Relaxed structures from a DFT study of these cases:
- Al on Si's site with added H near the interface of nitrided SiO2 on the polar faces of 4H-SiC
- Al on Si's site near the interface of nitrided SiO2 on the polar faces of 4H-SiC

They can include metastable forms and reference structures, such as a clean host or a free molecule. Learned potentials proposed many of the starting structures, and made any amorphous part.

A periodic cell (AlC83H3N13O62Si121, charge +1), relaxed in HSE06:
283
Lattice="11.0972 0 0 -0.4268 11.089 0 -0.4669 -0.38 26.8402" pbc="T T T"
C 7.99 0.702 0.554
C 2.031 2.062 0.726
C 3.288 7.293 0.697
C 0.205 7.946 0.686
C 10.131 2.94 0.813
C 6.338 6.519 0.758
N 5.008 1.378 0.943
C 1.216 5.06 0.879
N 8.375 8.788 0.906
N 5.407 9.568 0.887
N 10.545 10.971 0.915
N 7.096 3.609 0.99
N 4.195 4.285 0.993
N 9.248 5.825 1.027
N 2.452 10.25 0.96
Si 9.731 1.135 1.315
Si 5.027 7.856 1.292
Si 1.992 8.551 1.338
Si 10.047 9.288 1.302
Si 7.105 10.01 1.263
Si 1.579 0.325 1.366
Si 6.684 1.902 1.357
Si 3.761 2.59 1.372
Si 0.767 3.332 1.433
Si 8.777 4.136 1.44
Si 5.844 4.78 1.444
Si 2.948 5.518 1.433
Si 8.047 7.078 1.411
Si 4.14 10.759 1.373
Si -0.16 6.25 1.473
C 9.685 1.134 3.222
C 4.993 7.775 3.208
C 1.992 8.498 3.237
C 10.127 9.239 3.218
C 7.129 10.03 3.194
C 1.579 0.38 3.258
C 6.712 1.857 3.25
C 3.715 2.592 3.269
C 0.747 3.335 3.302
C 8.832 4.089 3.309
C 5.857 4.831 3.312
C 2.884 5.566 3.303
C -0.12 6.289 3.326
C 7.978 7.059 3.288
C 4.143 10.735 3.262
Si 8.838 10.487 3.845
Si 6.277 0.142 3.879
Si 3.286 0.871 3.893
Si 0.3 1.605 3.884
Si 8.408 2.353 3.889
Si 5.429 3.091 3.897
Si 2.455 3.831 3.913
Si 10.548 4.562 3.921
Si 7.558 5.33 3.923
Si 4.584 6.066 3.908
Si 1.591 6.788 3.908
Si 9.689 7.539 3.905
Si 6.698 8.3 3.862
Si 3.709 9.007 3.865
Si 0.721 9.741 3.873
C 6.278 0.139 5.783
C 3.29 0.875 5.789
C 0.301 1.608 5.779
C 8.413 2.352 5.784
C 5.437 3.095 5.787
C 2.45 3.836 5.798
C 10.549 4.569 5.802
C 7.559 5.325 5.806
C 4.582 6.064 5.798
C 1.588 6.79 5.8
C 9.688 7.536 5.793
C 6.695 8.284 5.774
C 3.711 9.004 5.776
C 0.727 9.737 5.774
C 8.836 10.479 5.754
Si 1.582 0.371 6.396
Si 9.691 1.108 6.385
Si 6.709 1.86 6.41
Si 3.733 2.602 6.4
Si 0.738 3.335 6.398
Si 8.835 4.083 6.4
Si 5.855 4.824 6.416
Si 2.878 5.563 6.41
Si -0.127 6.303 6.404
Si 7.979 7.05 6.413
Si 4.995 7.786 6.413
Si 2.007 8.513 6.413
Si 10.117 9.255 6.403
Si 7.13 9.999 6.401
Si 4.143 10.73 6.403
C 1.581 0.37 8.284
C 9.686 1.108 8.263
C 6.707 1.867 8.304
C 3.742 2.611 8.276
C 0.733 3.343 8.28
C 8.828 4.091 8.277
C 5.85 4.826 8.308
C 2.878 5.564 8.293
C -0.136 6.31 8.285
C 7.979 7.046 8.309
C 4.99 7.781 8.31
C 2.001 8.509 8.311
C 10.115 9.257 8.294
C 7.126 9.998 8.3
C 4.143 10.733 8.301
Si -0.125 -0.117 8.94
Si 7.989 0.628 8.932
Si 5.001 1.367 8.935
Si 2.051 2.091 8.887
Si 10.097 2.834 8.86
Si 7.135 3.594 8.934
Si 4.152 4.329 8.948
Si 1.167 5.096 8.888
Si 9.268 5.804 8.931
Si 6.274 6.548 8.942
Si 0.29 8.02 8.948
Si 8.412 8.768 8.939
Si 5.422 9.495 8.946
Si 3.289 7.28 8.955
Si 2.442 10.225 8.956
C 2.077 2.142 10.712
C 10.079 2.841 10.708
C 1.155 5.124 10.749
C -0.188 -0.122 10.803
C 7.973 0.645 10.827
C 4.987 1.378 10.83
C 7.135 3.609 10.827
C 9.263 5.807 10.831
C 6.267 6.555 10.837
C 8.396 8.773 10.831
C 5.414 9.49 10.845
C 2.479 10.173 10.828
C 4.157 4.349 10.856
C 3.276 7.271 10.86
C 0.266 8.021 10.853
Si 0.724 3.348 11.145
Si 9.701 1.155 11.442
Si 8.859 4.075 11.444
Si 7.976 7.056 11.444
Si 6.687 1.895 11.451
Si 3.686 2.629 11.476
Si 5.859 4.84 11.489
Si 2.829 5.548 11.503
Si -0.139 6.29 11.5
Si 4.972 7.764 11.506
Si 1.961 8.509 11.502
Si 10.093 9.298 11.484
Si 7.113 10.016 11.466
Si 4.123 10.747 11.483
Al 1.559 0.432 11.573
C 0.733 3.319 12.869
C 9.724 1.178 13.333
C 6.678 1.895 13.312
C 7.993 7.066 13.303
C 7.103 10.019 13.343
C 3.681 2.622 13.382
C 8.901 4.055 13.353
C 5.903 4.841 13.394
C 2.817 5.51 13.428
C -0.135 6.257 13.439
C 4.96 7.73 13.418
C 1.954 8.493 13.38
C 10.107 9.319 13.391
C 4.126 10.724 13.367
C 1.58 0.425 13.634
Si 0.357 1.846 13.931
Si 8.404 2.366 13.931
Si 2.198 3.747 13.897
Si -0.377 4.39 13.903
Si 7.661 5.34 13.93
Si 3.669 8.991 13.942
Si 6.249 0.174 13.961
Si 5.415 3.141 14.006
Si 9.669 7.593 13.969
Si 6.692 8.273 13.976
Si 8.799 10.563 13.952
Si 3.316 0.9 14.058
Si 4.545 5.969 14.065
Si 1.554 6.74 14.098
Si 0.708 9.76 14.115
C 0.717 3.333 15.189
O 7.957 5.455 15.536
H 6.705 8.27 15.454
O 8.398 2.199 15.565
O 3.469 8.937 15.558
O 8.556 10.749 15.581
N 6.314 0.429 15.694
O 3.67 0.995 15.663
O 4.541 5.677 15.696
N 9.498 7.776 15.676
N 5.392 3.123 15.758
N 0.727 9.402 15.842
N 1.625 6.784 15.868
Si 7.934 0.765 16.202
Si 5.085 1.49 16.316
H 0.7 3.318 16.276
Si 2.123 8.424 16.309
Si 8.988 6.317 16.439
Si 5.014 4.508 16.747
O 10.357 5.439 16.693
Si -0.627 8.763 16.721
Si 0.605 6.244 17.191
O 6.123 5.193 17.712
O 0.018 7.665 17.734
O 7.922 0.879 17.776
O 3.924 3.935 17.839
O 8.226 6.769 17.755
O 2.589 8.403 17.828
O 9.77 9.688 17.841
O 4.944 1.546 17.927
Si 6.881 6.356 18.537
O 1.154 5.645 18.612
O 5.971 7.684 18.7
O 0.29 0.652 18.823
Si 4.006 2.595 18.767
O 2.533 1.972 18.949
Si 10.018 10.479 19.227
Si 7.626 0.387 19.279
O 6.035 10.343 19.316
Si 2.47 8.846 19.364
O 2.071 10.409 19.367
Si 1.731 0.733 19.563
Si 5.541 8.845 19.745
O 9.007 -0.238 19.784
O 7.446 5.809 19.937
Si 0.684 6.368 20.033
O 3.951 8.776 19.987
O 7.411 1.73 20.142
O 10.146 6.204 20.126
O 1.433 7.827 20.09
O 4.613 2.811 20.235
O -0.373 9.826 20.567
Si 8.809 5.51 20.757
O 8.926 3.884 20.86
O 6.224 8.466 21.148
O 1.431 0.871 21.16
Si 7.916 2.706 21.342
O 1.194 5.656 21.399
Si 5.128 2.619 21.752
Si 0.217 10.693 21.83
O 6.548 3.385 21.9
O 5.437 1.08 22.17
O 8.573 6.117 22.225
O 7.623 10.417 22.164
O 8.642 1.837 22.502
Si 6.621 9.21 22.507
O 10.537 0.074 22.773
O 3.994 3.125 22.766
O 1.266 9.93 22.801
Si 8.979 0.334 23.003
Si 1.297 5.777 23.002
O 5.337 9.82 23.264
O 7.348 8.155 23.443
Si 5.29 0.241 23.545
O 1.839 4.369 23.544
Si 7.734 6.604 23.493
O 2.344 6.916 23.456
O 6.401 5.707 23.683
O -0.09 6.116 23.749
O 3.734 0.216 23.889
Si 3.19 3.668 24.043
Si 2.039 10.364 24.162
O 8.629 0.02 24.57
O 4.584 7.322 24.696
O 6.147 0.871 24.79
O 4.198 4.689 24.789
Si 5.293 5.87 24.834
O 8.642 6.534 24.809
Si 2.989 7.527 24.794
O 2.555 9.056 24.932
O 1.516 0.141 25.135
O 2.653 2.546 25.08
Si 10.128 6.051 25.102
O -0.045 2.171 25.227
O 8.278 2.368 25.366
Si 7.609 0.868 25.512
O 9.982 4.475 25.489
Si 1.432 1.661 25.684
Si 9.74 2.915 25.832
O 2.539 6.718 26.138
O -0.295 7.14 26.139
O 6.111 5.876 26.222
H 0.788 4.684 26.63

A periodic cell (AlC83H4N13O62Si121, charge -4), relaxed in r2SCAN:
284
Lattice="11.0972 0 0 -0.4268 11.089 0 -0.4669 -0.38 26.8402" pbc="T T T"
C 7.989 0.686 0.54
C 2.01 2.047 0.721
C 3.28 7.278 0.705
C 0.198 7.932 0.699
C 10.114 2.936 0.805
C 6.335 6.5 0.766
N 5.395 9.538 0.849
N 4.987 1.381 0.901
C 1.216 5.038 0.864
N 8.36 8.78 0.896
N 2.448 10.236 0.94
N 10.542 10.952 0.896
N 7.08 3.586 0.973
N 4.184 4.277 0.972
N 9.248 5.811 0.995
Si 9.721 1.128 1.306
Si 5.02 7.837 1.284
Si 1.989 8.538 1.345
Si 10.035 9.275 1.31
Si 7.074 10.024 1.276
Si 1.568 0.303 1.378
Si 6.673 1.854 1.372
Si 3.749 2.578 1.365
Si 0.747 3.321 1.438
Si 5.84 4.766 1.447
Si 2.939 5.509 1.438
Si 8.046 7.067 1.41
Si 4.164 10.755 1.38
Si 8.766 4.117 1.451
Si -0.163 6.225 1.479
C 9.678 1.118 3.217
C 4.992 7.762 3.203
C 1.993 8.481 3.235
C 10.125 9.222 3.214
C 7.13 10.016 3.193
C 1.573 0.368 3.253
C 6.706 1.851 3.254
C 3.709 2.578 3.258
C 0.743 3.32 3.301
C 8.829 4.074 3.308
C 5.849 4.819 3.306
C 2.874 5.55 3.301
C -0.127 6.276 3.324
C 7.972 7.036 3.279
C 4.139 10.724 3.256
Si 6.278 0.131 3.851
Si 3.285 0.853 3.89
Si 0.299 1.586 3.89
Si 8.402 2.345 3.885
Si 5.43 3.081 3.904
Si 2.454 3.814 3.92
Si 10.542 4.551 3.92
Si 7.555 5.309 3.92
Si 4.581 6.048 3.905
Si 1.585 6.773 3.902
Si 9.683 7.526 3.908
Si 6.711 8.287 3.863
Si 3.709 9.002 3.861
Si 0.725 9.729 3.873
Si 8.84 10.465 3.851
C 6.292 0.127 5.769
C 3.302 0.862 5.788
C 0.312 1.596 5.785
C 8.425 2.339 5.784
C 5.438 3.082 5.791
C 2.455 3.82 5.804
C 10.559 4.555 5.806
C 7.568 5.309 5.808
C 4.585 6.049 5.8
C 1.597 6.773 5.797
C 9.702 7.519 5.797
C 6.708 8.268 5.77
C 3.726 8.991 5.769
C 0.74 9.726 5.774
C 8.852 10.472 5.758
Si 1.594 0.362 6.415
Si 9.701 1.103 6.404
Si 6.716 1.847 6.411
Si 3.734 2.585 6.42
Si 0.742 3.321 6.421
Si 8.845 4.067 6.415
Si 5.86 4.809 6.423
Si 2.878 5.545 6.428
Si -0.114 6.285 6.421
Si 7.99 7.036 6.418
Si 5.006 7.772 6.415
Si 2.019 8.498 6.411
Si 10.128 9.245 6.408
Si 7.142 9.988 6.399
Si 4.16 10.72 6.402
C 1.596 0.358 8.298
C 9.692 1.102 8.28
C 6.708 1.856 8.301
C 3.736 2.59 8.296
C 0.737 3.324 8.298
C 8.842 4.073 8.294
C 5.857 4.808 8.315
C 2.874 5.538 8.316
C -0.117 6.286 8.307
C 7.99 7.03 8.312
C 5.002 7.763 8.308
C 2.017 8.49 8.296
C 10.128 9.243 8.292
C 7.138 9.979 8.29
C 4.16 10.717 8.292
Si -0.123 -0.119 8.948
Si 7.984 0.618 8.931
Si 4.999 1.355 8.941
Si 2.031 2.088 8.933
Si 10.114 2.826 8.911
Si 7.144 3.579 8.944
Si 1.161 5.052 8.948
Si 9.277 5.791 8.942
Si 6.282 6.534 8.944
Si 0.306 8.014 8.943
Si 8.425 8.761 8.937
Si 5.433 9.485 8.941
Si 2.456 10.208 8.947
Si 4.154 4.307 8.959
Si 3.295 7.264 8.95
C -0.186 -0.127 10.8
C 7.957 0.623 10.804
C 4.985 1.359 10.839
C 2.053 2.143 10.771
C 10.102 2.825 10.77
C 7.155 3.588 10.844
C 1.153 5.055 10.838
C 9.28 5.796 10.842
C 6.288 6.532 10.841
C 3.297 7.239 10.847
C 0.299 8.018 10.844
C 8.42 8.756 10.831
C 5.442 9.467 10.84
C 2.516 10.138 10.799
C 4.172 4.317 10.865
Si 6.696 1.858 11.443
Si 0.725 3.262 11.363
Si 7.999 7.04 11.437
Si 7.133 9.992 11.448
Si 4.149 10.701 11.444
Al 1.616 0.344 11.473
Si 9.69 1.11 11.457
Si 3.691 2.597 11.478
Si 8.888 4.059 11.471
Si 5.88 4.812 11.479
Si 2.865 5.53 11.482
Si -0.111 6.293 11.483
Si 4.996 7.742 11.478
Si 2.018 8.484 11.462
Si 10.127 9.289 11.458
C 0.724 3.258 13.145
C 9.598 1.124 13.268
C 6.673 1.897 13.317
C 8.005 7.059 13.308
C 7.112 9.986 13.342
C 3.684 2.629 13.412
C 8.929 4.079 13.407
C 5.916 4.833 13.399
C 2.877 5.539 13.391
C -0.119 6.326 13.418
C 4.986 7.723 13.411
C 2.005 8.442 13.365
C 10.125 9.319 13.377
C 4.161 10.708 13.35
C 1.73 0.226 13.469
H 0.83 0.844 13.569
Si 6.273 0.156 13.928
Si 8.439 2.337 13.901
Si 2.262 3.846 13.934
Si -0.324 4.522 13.939
Si 7.667 5.336 13.933
Si 9.68 7.617 13.94
Si 3.701 8.983 13.918
Si 8.811 10.582 13.915
Si 3.339 0.875 14.009
Si 5.425 3.124 13.982
Si 4.574 5.978 14.032
Si 6.705 8.267 13.96
Si 0.755 9.686 14.044
Si 1.598 6.727 14.067
Si 0.383 2.247 14.882
C 0.976 4.007 15.38
H 6.708 8.248 15.446
O 3.669 0.962 15.649
O 8.374 2.2 15.566
O 7.896 5.504 15.567
O 3.508 8.939 15.555
O 8.553 10.716 15.579
N 6.318 0.4 15.693
O 4.558 5.688 15.692
N 9.508 7.806 15.67
N 5.395 3.107 15.764
N 0.755 9.426 15.823
N 1.635 6.821 15.863
Si 7.946 0.749 16.164
Si 5.085 1.461 16.282
Si 2.145 8.447 16.281
Si 8.925 6.392 16.44
H 1.111 4.178 16.452
Si 5.009 4.497 16.711
Si -0.596 8.791 16.686
O 10.252 5.502 16.805
Si 0.589 6.252 17.142
O 6.097 5.18 17.732
O 8.132 6.892 17.741
O 0.047 7.697 17.727
O 7.932 0.858 17.76
O 3.914 3.936 17.831
O 2.624 8.43 17.82
O 9.794 9.704 17.837
O 4.922 1.518 17.915
Si 6.822 6.383 18.515
O 1.14 5.663 18.599
Si 3.995 2.586 18.729
O 5.855 7.67 18.725
O 0.222 0.71 18.873
O 2.503 1.999 18.945
Si 7.607 0.379 19.247
Si 9.992 10.486 19.22
Si 2.436 8.874 19.338
O 5.996 10.35 19.316
O 2.01 10.435 19.327
Si 1.692 0.767 19.553
O 8.966 -0.279 19.788
Si 5.482 8.862 19.755
O 7.413 5.839 19.917
Si 0.655 6.395 19.995
O 3.895 8.843 20.035
O 7.399 1.727 20.117
O 10.11 6.235 20.102
O 1.406 7.856 20.084
O 4.599 2.788 20.213
O -0.391 9.837 20.569
Si 8.777 5.531 20.729
O 8.896 3.898 20.829
O 6.194 8.472 21.147
O 1.432 0.883 21.167
Si 7.896 2.708 21.316
O 1.153 5.679 21.372
Si 5.107 2.603 21.732
Si 0.207 10.702 21.829
O 6.524 3.385 21.876
O 5.442 1.067 22.152
O 8.544 6.121 22.205
O 7.604 10.417 22.16
O 8.631 1.84 22.472
Si 6.602 9.21 22.511
O 3.965 3.101 22.741
O 10.519 0.084 22.763
O 1.258 9.928 22.788
Si 8.958 0.341 23.008
Si 1.259 5.79 22.982
O 5.316 9.818 23.264
O 2.301 6.935 23.435
O 7.33 8.145 23.434
Si 5.288 0.249 23.549
O 1.82 4.375 23.493
Si 7.712 6.587 23.493
O 6.377 5.689 23.655
O -0.133 6.111 23.721
O 3.72 0.237 23.854
Si 3.155 3.655 24.025
Si 2.036 10.371 24.155
O 8.608 0.01 24.559
O 4.565 7.302 24.618
O 4.176 4.674 24.747
O 6.153 0.881 24.77
Si 5.274 5.856 24.826
O 8.622 6.51 24.797
Si 2.974 7.52 24.784
O 2.584 9.065 24.895
O 2.606 2.533 25.039
O 1.498 0.137 25.106
Si 10.113 6.032 25.111
O -0.074 2.138 25.197
O 8.27 2.364 25.328
O 9.978 4.446 25.433
Si 7.611 0.862 25.552
Si 1.4 1.648 25.706
Si 9.727 2.896 25.846
O 2.522 6.706 26.107
O -0.302 7.134 26.108
O 6.096 5.871 26.194
H 0.797 4.665 26.615

A periodic cell (AlC83H4N13O62Si121, charge -3, net moment 1 μB), relaxed in r2SCAN:
284
Lattice="11.0972 0 0 -0.4268 11.089 0 -0.4669 -0.38 26.8402" pbc="T T T"
C 7.987 0.696 0.541
C 2.017 2.055 0.717
C 3.283 7.286 0.699
C 0.202 7.942 0.691
C 10.121 2.941 0.8
C 6.336 6.512 0.76
N 4.996 1.383 0.909
C 1.215 5.05 0.862
N 8.368 8.786 0.889
N 5.399 9.555 0.855
N 2.449 10.246 0.938
N 10.542 10.964 0.895
N 7.086 3.601 0.967
N 4.188 4.284 0.97
N 9.248 5.821 0.996
Si 9.724 1.136 1.31
Si 5.023 7.849 1.284
Si 1.991 8.547 1.34
Si 10.041 9.284 1.305
Si 7.089 10.018 1.266
Si 1.571 0.316 1.373
Si 6.678 1.882 1.363
Si 3.753 2.586 1.365
Si 0.755 3.33 1.434
Si 8.77 4.128 1.442
Si 5.84 4.775 1.442
Si 2.941 5.515 1.434
Si 8.047 7.075 1.408
Si 4.152 10.76 1.373
Si -0.161 6.24 1.473
C 9.681 1.129 3.214
C 6.707 1.857 3.246
C 4.992 7.771 3.199
C 1.992 8.493 3.23
C 10.126 9.233 3.21
C 7.129 10.026 3.187
C 1.576 0.377 3.251
C 3.71 2.587 3.256
C 0.744 3.329 3.295
C 8.829 4.084 3.301
C 5.852 4.827 3.301
C 2.878 5.56 3.296
C -0.124 6.285 3.318
C 7.975 7.05 3.276
C 4.141 10.732 3.251
Si 6.277 0.139 3.866
Si 3.286 0.864 3.894
Si 0.3 1.597 3.892
Si 8.403 2.352 3.887
Si 5.428 3.088 3.902
Si 2.453 3.824 3.919
Si 10.543 4.56 3.922
Si 7.555 5.322 3.921
Si 4.581 6.059 3.906
Si 1.588 6.783 3.906
Si 9.686 7.536 3.908
Si 6.705 8.296 3.862
Si 3.708 9.008 3.864
Si 0.723 9.738 3.877
Si 8.839 10.479 3.851
C 6.283 0.134 5.771
C 3.294 0.869 5.786
C 0.305 1.604 5.781
C 8.416 2.348 5.78
C 5.433 3.09 5.786
C 2.449 3.829 5.798
C 10.552 4.565 5.8
C 7.561 5.32 5.801
C 4.58 6.059 5.793
C 1.591 6.785 5.794
C 9.694 7.531 5.792
C 6.7 8.279 5.766
C 3.717 9 5.768
C 0.733 9.735 5.772
C 8.843 10.479 5.754
Si 1.587 0.369 6.419
Si 9.694 1.111 6.403
Si 6.71 1.855 6.413
Si 3.729 2.594 6.418
Si 0.736 3.331 6.419
Si 8.838 4.079 6.412
Si 5.854 4.819 6.422
Si 2.874 5.556 6.424
Si -0.121 6.297 6.418
Si 7.984 7.046 6.418
Si 4.999 7.781 6.417
Si 2.012 8.509 6.42
Si 10.123 9.255 6.413
Si 7.135 9.997 6.405
Si 4.149 10.727 6.411
C 1.59 0.366 8.296
C 9.69 1.111 8.274
C 6.705 1.861 8.298
C 3.733 2.598 8.288
C 0.733 3.336 8.288
C 8.832 4.086 8.283
C 5.85 4.818 8.305
C 2.874 5.551 8.303
C -0.124 6.302 8.294
C 7.985 7.044 8.306
C 4.999 7.774 8.304
C 2.012 8.504 8.305
C 10.125 9.257 8.295
C 7.135 9.992 8.293
C 4.15 10.723 8.298
Si 7.987 0.631 8.938
Si 4.995 1.362 8.943
Si 2.03 2.094 8.927
Si 10.104 2.839 8.894
Si 7.133 3.588 8.936
Si 1.159 5.075 8.927
Si 9.273 5.805 8.935
Si 6.278 6.543 8.942
Si 8.422 8.772 8.941
Si 5.43 9.494 8.946
Si -0.123 -0.105 8.958
Si 4.147 4.316 8.956
Si 3.292 7.273 8.954
Si 0.3 8.024 8.95
Si 2.444 10.224 8.971
C 10.085 2.846 10.744
C -0.187 -0.109 10.815
C 7.967 0.641 10.821
C 4.984 1.361 10.835
C 2.047 2.154 10.756
C 7.136 3.595 10.823
C 1.152 5.091 10.8
C 9.275 5.812 10.828
C 6.285 6.539 10.835
C 3.296 7.246 10.848
C 8.421 8.769 10.831
C 5.444 9.475 10.841
C 2.494 10.163 10.833
C 4.163 4.322 10.857
C 0.292 8.027 10.851
Si 0.72 3.31 11.284
Si 6.689 1.871 11.442
Si 8.86 4.081 11.448
Si 7.995 7.051 11.434
Al 1.591 0.389 11.546
Si 9.701 1.141 11.454
Si 3.687 2.597 11.474
Si 5.869 4.818 11.473
Si 2.856 5.531 11.485
Si -0.119 6.295 11.489
Si 4.996 7.747 11.48
Si 2.013 8.487 11.47
Si 10.126 9.301 11.468
Si 7.139 10.003 11.451
Si 4.149 10.705 11.451
C 0.706 3.308 13.033
C 9.653 1.184 13.315
C 6.676 1.899 13.315
C 8.871 4.112 13.344
C 8 7.078 13.302
C 7.14 10.009 13.344
C 3.688 2.597 13.398
C 5.895 4.833 13.389
C 2.855 5.502 13.395
C -0.133 6.311 13.431
C 4.99 7.718 13.407
C 2.008 8.415 13.366
C 10.136 9.326 13.392
C 4.196 10.688 13.351
C 1.778 0.202 13.553
Si 6.291 0.16 13.934
Si 8.411 2.397 13.923
Si 2.238 3.775 13.94
Si 7.641 5.354 13.907
Si 9.678 7.614 13.947
Si 3.705 8.967 13.921
Si 8.832 10.589 13.933
Si 3.397 0.842 14.024
Si 5.413 3.124 13.978
Si -0.381 4.484 13.954
Si 4.555 5.966 14.031
Si 6.709 8.279 13.961
Si 1.587 6.694 14.067
Si 0.778 9.653 14.066
H 1.071 0.82 14.17
Si -0.004 2.229 14.416
C 0.978 3.807 15.345
H 6.711 8.267 15.445
O 7.895 5.494 15.542
O 8.333 2.223 15.58
O 3.507 8.908 15.555
O 8.58 10.753 15.589
N 6.326 0.395 15.697
O 3.69 0.951 15.662
O 4.555 5.688 15.69
N 9.504 7.789 15.675
N 5.392 3.108 15.757
N 0.763 9.385 15.839
N 1.634 6.771 15.865
Si 7.942 0.761 16.177
Si 5.1 1.465 16.291
Si 2.153 8.398 16.288
H 1.045 3.886 16.431
Si 8.933 6.358 16.428
Si 5.003 4.495 16.71
Si -0.592 8.753 16.7
O 10.266 5.462 16.772
Si 0.589 6.212 17.146
O 6.096 5.171 17.728
O 8.155 6.843 17.743
O 0.043 7.653 17.735
O 7.939 0.86 17.771
O 3.912 3.93 17.831
O 2.633 8.378 17.824
O 9.798 9.674 17.843
O 4.948 1.525 17.922
Si 6.833 6.363 18.514
O 1.138 5.623 18.601
Si 4.003 2.583 18.731
O 5.884 7.666 18.717
O 0.24 0.68 18.863
O 2.522 1.97 18.943
Si 10 10.465 19.221
Si 7.616 0.371 19.256
Si 2.449 8.842 19.337
O 6.007 10.341 19.32
O 2.02 10.402 19.318
Si 1.71 0.737 19.546
Si 5.498 8.849 19.75
O 8.552 10.804 19.791
O 7.414 5.823 19.923
Si 0.661 6.369 19.993
O 3.91 8.818 20.031
O 7.405 1.715 20.133
O 10.116 6.22 20.106
O 1.418 7.827 20.085
O 4.601 2.797 20.217
O -0.386 9.814 20.572
Si 8.781 5.521 20.731
O 8.903 3.89 20.841
O 6.207 8.462 21.146
O 1.447 0.856 21.16
Si 7.903 2.701 21.326
O 1.16 5.655 21.375
Si 5.111 2.604 21.732
Si 0.214 10.684 21.825
O 6.531 3.377 21.888
O 5.434 1.065 22.15
O 8.551 6.12 22.207
O 7.606 10.417 22.166
O 8.638 1.838 22.486
Si 6.605 9.206 22.507
O 3.972 3.106 22.747
O 10.528 0.075 22.762
O 1.258 9.913 22.796
Si 8.969 0.335 23.005
Si 1.268 5.783 22.979
O 5.316 9.813 23.261
O 2.314 6.927 23.433
O 7.332 8.147 23.44
Si 5.285 0.242 23.541
O 1.823 4.373 23.515
Si 7.718 6.591 23.488
O 6.383 5.691 23.657
O -0.121 6.117 23.722
O 3.721 0.228 23.865
Si 3.166 3.657 24.029
Si 2.035 10.363 24.158
O 8.621 0.011 24.565
O 4.571 7.307 24.636
O 6.151 0.875 24.768
O 4.184 4.676 24.759
Si 5.281 5.859 24.824
O 8.626 6.516 24.798
Si 2.977 7.518 24.781
O 2.575 9.058 24.91
O 2.622 2.532 25.049
O 1.5 0.135 25.113
Si 10.118 6.04 25.102
O -0.066 2.146 25.199
O 8.271 2.365 25.334
O 9.981 4.455 25.441
Si 7.609 0.863 25.534
Si 1.409 1.65 25.696
Si 9.731 2.903 25.835
O 2.527 6.702 26.109
O -0.297 7.142 26.107
O 6.107 5.877 26.195
H 0.795 4.677 26.613
